Relaxed structures: amorphous Hf41Al23Lu21La15 oxide

A learned potential made each cell by melting and quenching, and DFT then relaxed it at 0 K.

A cell of the glass, with its volume free (Al8Hf15La6Lu8O63), relaxed in r2SCAN+rVV10:
100
Lattice="10.9887 0 0 0 10.9887 0 0 0 10.9887" pbc="T T T"
Al 4.28 3.077 0.224
O 4.857 1.26 0.378
O 10.608 6.029 0.465
O 3.707 4.776 0.552
La 1.257 7.943 0.624
Hf 9.463 1.701 0.722
O 2.139 10.759 0.917
O 6.901 5.944 0.969
O 9.281 3.65 1.154
O 5.71 8.378 1.176
Al 3.564 0.702 1.39
O 8.507 7.966 1.423
O 7.49 1.422 1.47
O 3.228 7.252 1.469
O 2.992 2.402 1.556
O 1.358 4.54 1.825
Lu 7.013 3.961 1.908
O 10.921 9.338 1.872
Al 6.946 7.398 1.988
O 0.063 1.481 2.096
Hf 10.352 4.975 2.268
Hf 3.315 5.377 2.505
Al 9.722 8.37 2.561
O 4.392 0.115 2.826
O 5.078 4.605 2.813
Lu 4.275 8.708 2.877
Hf 1.506 2.737 2.959
O 10.497 6.838 3.075
Hf 6.556 0.694 3.301
O 8.538 4.888 3.305
Lu 0.74 10.659 3.252
O 6.455 9.698 3.539
O 6.723 2.767 3.739
O 6.839 7.147 3.737
O 2.479 9.612 3.729
O 10.929 3.67 3.867
O 3.601 6.837 3.927
O 2.657 4.073 4.047
O 9.155 8.896 4.113
O 8.366 0.817 4.219
O 2.008 1.247 4.341
Lu 8.886 6.607 4.549
La 4.791 3.428 4.921
Al 8.982 10.381 5.035
Hf 3.616 10.836 5.007
O 5.357 0.973 5.051
La 8.758 3.17 5.073
O 4.52 9.034 5.158
O 10.68 10.881 5.217
Hf 6.602 8.494 5.307
O 9.856 5.215 5.849
Hf 3.474 7.246 5.889
O 7.534 10.1 6.029
La 1.118 4.484 6.072
O 4.004 5.331 6.326
O 1.464 6.824 6.276
O 8.144 7.513 6.301
Hf 0.961 0.901 6.46
O 2.31 10.372 6.535
O 5.472 7.36 6.634
O 10.645 2.493 6.742
O 7.122 4.912 6.685
O 2.512 2.308 6.789
Lu 6.639 0.8 7.078
O 5.356 2.95 7.142
Al 5.605 5.679 7.1
O 4.604 0.026 7.4
O 8.042 2.541 7.361
Lu 8.981 6.024 7.574
O 3.053 7.922 7.822
O 8.571 0.118 8.072
O 0.213 0.387 8.232
Hf 3.927 1.947 8.209
O 0.417 5.308 8.256
Hf 1.083 7.241 8.288
Hf 9.606 1.745 8.463
Hf 3.354 9.782 8.451
Hf 6.809 3.599 8.756
O 5.533 5.239 8.794
O 10.052 7.663 8.879
O 5.949 1.641 9.042
O 2.743 0.575 9.245
O 8.345 4.862 9.264
Lu 8.837 9.572 9.443
O 1.421 9.233 9.503
O 3.34 3.137 9.674
O 7.298 8.019 9.84
O 4.606 9.093 9.834
O 2.119 6.534 9.875
O 8.283 2.111 10.032
Hf 0.998 0.191 10.203
O 0.033 2.169 10.188
La 1.317 4.345 10.315
La 4.603 6.584 10.399
O 7.091 10.6 10.507
Al 6.169 9.167 10.63
Al 6.584 1.352 10.736
Lu 8.598 6.437 10.682
O 10.013 10.844 10.733
O 6.086 3.36 10.916

A cell of the glass, with its volume free (Al9Hf15La5Lu8O63), relaxed in r2SCAN+rVV10:
100
Lattice="10.9046 0 0 0 10.9046 0 0 0 10.9046" pbc="T T T"
Lu 1.225 0.458 0.563
O 6.237 2.106 0.569
O 5.744 4.881 0.802
Al 6.766 0.445 0.909
Lu 1.535 4.109 0.927
O 4.256 6.899 0.945
O 10.18 10.564 0.983
O 1.455 6.304 1.296
O 10.141 4.749 1.643
O 5.424 10.5 1.647
O 0.597 2.214 1.704
La 6.705 7.086 1.656
O 10.075 7.985 1.787
O 2.89 8.777 1.756
Hf 5.513 3.322 1.992
O 3.422 3.362 1.976
Al 2.874 6.994 2.117
O 7.875 0.421 2.306
La 9.119 2.475 2.399
O 2.323 0.323 2.52
O 7.377 3.978 2.778
Lu 9.349 9.722 2.811
Lu 10.728 6.434 2.974
O 7.358 8.843 3.115
O 5.846 1.698 3.376
O 1.332 3.959 3.419
O 3.346 5.855 3.434
Hf 1.408 1.766 3.521
Hf 2.86 9.605 3.532
Al 3.157 4.018 3.639
O 1.734 7.845 3.636
Hf 6.233 10.554 3.63
O 8.724 6.448 3.67
O 10.616 0.581 3.77
O 4.951 4.009 3.982
Al 7.575 5.192 3.998
O 6.16 6.32 3.982
O 4.677 9.29 4.075
O 3.289 2.166 4.518
O 9.716 3.614 4.541
O 10.26 8.874 4.834
Hf 4.56 5.787 5.137
O 7.897 10.334 5.062
Hf 5.492 2.401 5.236
Hf 0.569 4.199 5.33
La 7.703 7.896 5.34
Al 10.753 10.541 5.264
O 0.269 6.218 5.427
O 1.641 10.05 5.37
O 5.56 0.368 5.566
O 1.038 2.206 5.568
O 7.667 2.223 5.551
O 2.694 4.351 5.631
Hf 1.329 7.924 5.621
O 7.741 4.976 5.73
Al 8.713 3.577 6.127
O 3.228 7.281 6.136
Al 2.705 2.569 6.232
Al 8.234 0.666 6.265
O 5.298 4.243 6.383
O 5.759 6.77 6.458
O 9.982 0.449 6.626
O 4.215 1.916 7.032
O 10.307 4.17 7.044
Hf 5.425 0.008 7.548
O 0.624 8.184 7.474
Hf 6.656 5.095 7.592
O 8.288 6.701 7.612
Lu 10.332 6.374 7.651
Hf 4.502 7.813 7.724
O 7.326 0.838 7.778
O 6.233 9.048 7.785
O 1.997 2.574 7.919
O 8.004 3.514 7.904
O 3.737 9.744 7.949
La 1.394 10.306 8.229
Lu 10.848 2.617 8.536
O 5.86 6.43 8.926
Hf 3.719 2.486 9.11
O 5.606 3.745 9.073
O 5.25 1.042 9.288
O 3.507 7.207 9.3
Lu 7.633 7.969 9.331
Hf 7.068 2.245 9.422
O 10.714 0.732 9.534
O 10.577 6.259 9.682
O 9.513 9.009 9.67
O 2.712 1.123 10.105
O 0.255 3.786 10.142
O 3.152 4.154 10.183
Hf 4.528 5.615 10.286
O 1.605 9.482 10.299
Al 9.436 10.642 10.295
O 7.814 0.394 10.382
O 8.544 3.113 10.542
Hf 9.436 4.888 10.737
O 8.09 6.361 10.768
O 6.325 8.614 10.833
La 4.161 9.341 10.836
Lu 0.22 7.948 10.868

A cell of the glass, with its volume free (Al9Hf15La6Lu7O63), relaxed in r2SCAN+rVV10:
100
Lattice="10.9274 0 0 0 10.9274 0 0 0 10.9274" pbc="T T T"
O 2.347 1.099 0.19
O 5.007 5.115 0.416
O 5.816 9.42 0.411
Hf 2.945 4.992 0.467
Hf 0.985 10.358 0.576
O 0.979 4.416 0.676
O 2.808 9.359 0.719
Hf 5.815 3.311 0.804
La 8.739 1.14 0.922
O 9.095 5.111 1.153
Hf 1.397 2.516 1.251
O 8.784 7.838 1.311
O 3.001 6.729 1.441
Hf 7.443 6.274 1.515
O 5.69 1.668 1.932
O 3.221 3.389 1.876
O 0.544 8.734 1.882
O 0.373 0.833 1.957
Al 2.27 8.204 1.962
Al 6.181 9.328 2.121
O 7.474 10.491 2.31
O 6.748 4.433 2.377
O 6.292 7.63 2.605
Hf 9.902 7.827 2.999
O 1.03 2.912 3.207
La 9.744 4.409 3.243
O 9.183 1.168 3.319
O 0.206 6.25 3.31
O 4.996 10.017 3.289
O 8.442 6.355 3.52
Al 0.038 1.43 3.704
O 2.614 8.413 3.672
Hf 5.345 1.1 3.761
Al 8.247 10.616 3.932
O 8.438 8.855 4.014
Hf 2.971 3.303 4.066
Al 6.509 4.156 4.111
O 3.425 1.238 4.31
O 5.084 3.134 4.297
Al 3.993 9.123 4.429
O 3.101 5.256 4.588
O 0.916 0.257 4.662
O 7.965 3.449 4.71
O 7.051 0.793 4.854
Lu 1.549 6.865 4.857
Hf 7.09 7.49 4.859
O 10.273 2.535 4.956
O 6.157 5.576 5.043
O 4.91 7.758 5.135
O 10.795 8.358 5.054
Al 8.612 1.851 5.233
O 9.27 10.839 5.501
Al 10.862 10.04 5.556
O 2.088 2.821 5.774
O 3.756 10.078 5.918
Hf 4.424 5.871 6.046
O 6.652 9.161 6.026
Hf 2.303 0.85 6.161
O 0.439 5.863 6.48
O 8.145 6.772 6.469
O 2.927 7.154 6.625
La 10.453 3.65 6.882
O 1.095 10.023 6.909
O 8.588 1.854 7.104
Hf 4.905 8.77 7.161
Lu 7.384 10.804 7.156
Lu 9.999 7.547 7.26
O 3.547 4.609 7.363
O 0.536 1.589 7.52
O 5.961 1.629 7.619
O 5.415 6.88 7.724
O 3.239 1.359 7.989
Hf 1.936 5.916 8.036
O 9.177 9.482 7.955
Hf 4.498 3.009 8.331
Al 1.765 9.217 8.347
O 6.152 4.155 8.364
Lu 7.37 5.898 8.36
O 0.955 7.683 8.449
O 8.788 4.085 8.615
O 6.067 9.656 8.568
Lu 10.158 0.287 8.7
O 0.815 4.343 8.748
O 3.496 9.115 8.685
Hf 7.423 2.536 8.802
O 9.296 6.692 9.132
Lu 1.601 2.249 9.222
O 8.096 0.689 9.465
O 1.177 10.451 9.467
O 2.858 6.207 9.759
O 3.211 3.498 9.879
La 4.418 0.007 10.138
O 5.408 2.162 10.051
La 8.182 8.823 10.14
Lu 10.084 4.747 10.241
O 6.918 6.767 10.475
La 4.628 7.485 10.467
O 10.756 2.258 10.584
O 7.628 3.059 10.912
O 9.951 10.297 10.853

A cell of the glass, with its volume free (Al8Hf15La6Lu8O63), relaxed in r2SCAN+rVV10:
100
Lattice="11.1271 0 0 0 11.1271 0 0 0 11.1271" pbc="T T T"
Hf 9.252 0.831 0.071
O 7.743 2.446 0.117
O 10.902 5.311 0.107
O 2.093 3.277 0.231
O 2.031 7.068 0.312
O 7.277 7.884 0.358
Lu 0.426 9.567 0.437
O 4.929 9.418 0.697
Al 6.698 9.538 0.662
Lu 6.203 3.564 0.798
Lu 9.366 3.817 0.787
O 9.794 10.373 1.273
O 10.476 7.795 1.415
O 4.363 2.33 1.468
O 5.386 6.028 1.488
O 2.181 9.494 1.714
Hf 0.631 6.27 1.753
O 9.515 1.933 1.85
La 3.611 7.754 1.969
Hf 2.865 3.519 2.214
O 7.706 4.547 2.183
O 2.485 5.44 2.297
O 7.204 9.979 2.27
O 10.526 4.824 2.527
La 3.169 -0.001 2.811
Lu 9.121 9.121 2.823
Hf 6.587 6.103 3.166
O 2.015 2.097 3.32
Al 8.855 1.533 3.413
O 8.342 6.948 3.407
O 1.136 7.115 3.596
Al 6.625 10.743 3.734
O 7.102 1.302 3.832
Hf 9.046 4.86 3.834
O 9.522 0.02 3.924
O 3.833 3.833 4.031
O 5.118 7.265 3.969
O 4.979 10.032 3.972
O 1.756 10.174 4.397
O 9.244 2.954 4.461
O 7.039 4.883 4.655
O 10.03 8.814 4.85
O 7.295 9.536 4.855
Al 5.682 8.632 5.044
Hf 2.678 2.57 5.237
Hf 0.057 7.225 5.23
Lu 0.006 10.887 5.224
O 10.255 5.466 5.309
La 3.306 5.926 5.289
O 3.542 0.747 5.7
O 1.778 4.277 5.84
O 0.827 1.662 5.914
La 6.997 2.887 5.963
Lu 10.817 3.49 6.174
O 6.761 7.575 6.244
Lu 2.739 9.736 6.243
O 1.692 7.534 6.324
O 4.468 8.519 6.333
Hf 8.483 8.593 6.321
O 4.312 3.056 6.639
O 8.94 3.028 7.131
O 10.076 7.578 7.08
O 6.288 0.906 7.156
O 0.663 9.967 7.151
O 4.35 5.983 7.388
Hf 4.353 1.157 7.559
O 8.335 9.922 7.67
Hf 5.574 7.568 7.922
O 6.325 4.117 8.016
O 3.095 10.81 8.064
Hf 0.661 8.017 8.19
O 0.177 3.191 8.258
Hf 4.3 4.199 8.388
La 0.945 0.801 8.654
O 3.023 2.411 8.709
O 7.286 6.77 8.707
Al 9.475 2.881 8.845
O 5.767 9.396 8.76
Hf 7.146 11.089 8.776
O 0.448 6.147 8.879
Al 7.407 5.014 9.005
O 2.576 8.267 9.012
O 8.732 1.233 9.077
O 9.053 4.565 9.339
O 2.718 5.115 9.392
O 5.072 0.768 9.563
Hf 0.834 4.347 9.811
O 10.785 8.639 9.765
Al 2.912 6.778 9.931
Lu 3.95 9.906 9.914
O 4.715 7.011 10.017
O 4.866 3.593 10.228
La 9.358 7.002 10.254
O 10.97 0.111 10.362
O 10.432 2.672 10.458
Hf 3.615 1.99 10.656
O 7.024 5.209 10.726
O 7.556 10.671 10.741
O 2.609 0.271 10.792
Al 6.093 6.641 11.084

A cell of the glass, with its volume free (Al9Hf16La5Lu8O65), relaxed in r2SCAN+rVV10:
103
Lattice="11.1376 0 0 0 11.1376 0 0 0 11.1376" pbc="T T T"
O 4.315 6.191 0.1
Hf 2.524 7.085 0.113
Hf 6.771 8.949 0.342
Hf 8.404 5.937 0.403
O 4.104 3.223 0.526
O 10.1 4.74 0.736
O 2.302 9.191 0.717
La 10.038 2.453 0.844
O 0.588 7.388 0.801
O 5.846 0.855 1.049
O 4.917 9.123 1.097
O 1.811 5.028 1.313
Hf 2.233 2.978 1.44
O 6.945 7.164 1.54
Al 0.008 5.883 1.55
O 0.117 10.047 1.773
O 2.91 1.073 1.944
La 5.48 5.321 1.888
O 9.55 6.905 1.899
O 8.006 9.412 1.921
O 7.699 4.53 2.28
O 2.891 7.153 2.373
O 0.524 2.136 2.534
Al 8.225 7.753 2.686
Hf 1.283 0.183 2.825
Lu 4.871 1.184 2.916
Lu 0.878 8.27 2.866
O 5.445 3.271 3.04
Al 2.395 5.525 3.005
O 9.107 2.096 3.125
Lu 8.537 11.055 3.179
O 0.665 5.995 3.308
Lu 4.237 8.701 3.286
O 2.611 3.75 3.469
O 2.247 9.767 3.606
Hf 7.492 3.216 3.739
O 10.529 11.135 3.834
O 4.13 5.606 3.97
O 6.839 1.034 4.076
Al 10.634 1.8 4.228
O 4.596 10.642 4.204
O 8.344 7.106 4.285
Al 4.36 3.724 4.441
O 6.153 8.675 4.378
O 1.386 1.054 4.735
O 10.853 8.307 4.657
O 3.914 2.027 4.929
O 8.217 9.983 5.015
O 0.033 3.313 5.091
O 8.577 4.219 5.096
La 10.362 6.114 5.239
O 3.455 8.102 5.34
Hf 6.254 10.554 5.317
O 5.999 3.68 5.386
Hf 1.991 2.822 5.597
O 9.84 1.264 5.843
Hf 4.036 6.357 5.913
Hf 7.529 7.972 5.913
Lu 10.314 10.013 5.9
La 2.82 10.597 5.905
O 3.437 4.257 5.98
O 6.005 6.483 6.152
Hf 7.205 4.826 6.519
O 8.439 6.344 6.936
O 1.077 9.641 6.921
Hf 10.188 2.79 6.991
O 6.375 9.213 7.002
O 5.47 0.298 7.076
O 2.503 1.553 7.14
O 9.107 8.671 7.166
La 4.744 2.466 7.373
O 0.858 3.77 7.407
O 2.722 6.237 7.407
O 11.036 6.525 7.544
O 8.375 3.426 7.603
O 6.046 4.579 8.184
Lu 1.482 7.914 8.161
Al 1.896 4.916 8.332
Al 6.449 10.415 8.296
O 7.984 0.002 8.549
O 10.64 1.527 8.486
Hf 9.455 7.234 8.583
O 3.064 3.638 8.854
Lu 1.73 1.6 9.206
Al 9.268 0.755 9.386
Hf 7.567 3.733 9.454
O 10.896 8.363 9.493
O 8.873 5.403 9.578
O 3.144 8.339 9.595
O 5.831 2.602 9.676
O 1.749 5.984 9.742
O 5.77 9.817 9.839
Lu 4.614 4.604 9.925
O 1.663 10.656 9.853
O 3.807 0.846 10.038
O 8.603 2.228 10.19
O 8.097 7.756 10.403
Hf 3.669 9.987 10.606
O 10.064 11.116 10.745
Hf 0.329 9.651 10.934
Al 5.001 1.76 10.974
O 1.082 2.517 11.049
O 6.733 4.837 10.972

A cell of the glass, with its volume free (Al8Hf15La6Lu8O63), relaxed in r2SCAN+rVV10:
100
Lattice="10.9994 0 0 0 10.9994 0 0 0 10.9994" pbc="T T T"
Lu 10.64 2.084 0.192
O 9.074 3.628 0.511
O 2.344 5.431 0.712
O 4.432 8.033 0.768
O 6.872 2.029 0.874
O 1.42 2.877 1.109
La 2.474 9.132 1.116
Hf 8.654 5.581 1.297
O 4.032 3.258 1.381
La 4.88 5.721 1.361
O 10.674 5.585 1.568
O 9.813 1.567 2.112
O 10.055 9.552 2.122
La 5.583 0.437 2.186
O 6.865 4.563 2.18
Hf 8.062 2.722 2.251
Hf 1.339 5.464 2.612
O 1.836 7.434 2.642
O 1.675 0.749 2.716
O 8.227 6.958 2.729
Hf 2.606 2.706 2.793
O 6.679 9.591 2.849
Hf 10.773 0.087 3.078
O 3.735 9.929 3.088
O 8.908 4.369 3.309
O 3.21 4.732 3.377
O 5.407 6.385 3.5
O 7.179 1.556 3.617
O 0.943 3.606 3.556
Lu 8.462 8.89 3.777
O 3.872 1.619 3.959
Hf 7.293 5.579 4.021
O 1.018 9.702 4.304
Hf 2.73 0.053 4.467
O 0.318 6.094 4.467
La 5.215 8.607 4.504
O 9.419 10.908 4.511
Hf 1.467 7.736 4.66
Lu 10.32 4.039 4.853
Hf 4.226 5.38 5.061
O 3.27 7.154 5.077
O 6.077 4.541 5.284
Hf 7.752 0.878 5.437
O 7.107 7.141 5.39
O 1.192 1.125 5.476
O 6.94 10.017 5.467
O 9.113 2.433 5.789
O 9.292 8.473 5.812
O 3.693 9.984 5.884
O 8.562 5.034 6.104
O 3.31 4.287 6.449
O 6.623 2.098 6.55
La 10.778 10.157 6.468
O 0.882 7.915 6.556
O 0.47 3.893 6.678
Al 0.913 2.206 6.802
Al 6.859 5.847 6.787
Al 7.946 3.377 6.917
O 5.123 6.309 6.884
Lu 9.9 6.79 6.965
Lu 7.542 9.038 7.298
O 8.583 0.013 7.362
Lu 4.84 2.909 7.487
Al 3.859 9.886 7.658
O 1.856 10.07 7.794
O 2.289 2.428 7.903
O 6.688 4.368 7.888
O 0.037 1.211 8.04
Hf 1.856 4.663 7.952
O 7.894 6.855 7.983
O 5.502 9.235 7.976
O 4.017 0.526 8.293
O 2.764 6.566 8.26
O 0.355 6.123 8.41
Al 9.275 1.177 8.494
O 8.708 2.822 8.461
Al 4.433 6.051 8.465
O 10.34 8.737 8.461
Hf 1.463 8.122 8.57
Hf 1.906 0.679 9.027
O 3.812 4.444 9.118
O 3.339 9 9.318
O 5.635 2.327 9.384
O 5.53 6.791 9.589
O 1.047 3.934 9.737
Al 7.519 6.823 9.748
Al 4.726 0.976 9.862
O 7.381 8.63 9.97
Lu 7.327 3.363 10.064
Hf 5.3 8.784 10.067
O 9.231 0.7 10.157
O 3.151 1.543 10.434
O 0.842 0.098 10.611
Lu 0.338 5.926 10.576
O 9.214 6.749 10.637
O 0.963 7.993 10.558
La 9.715 9.373 10.641
Hf 2.812 3.54 10.807
O 7.131 5.422 10.821
O 5.189 10.669 10.894
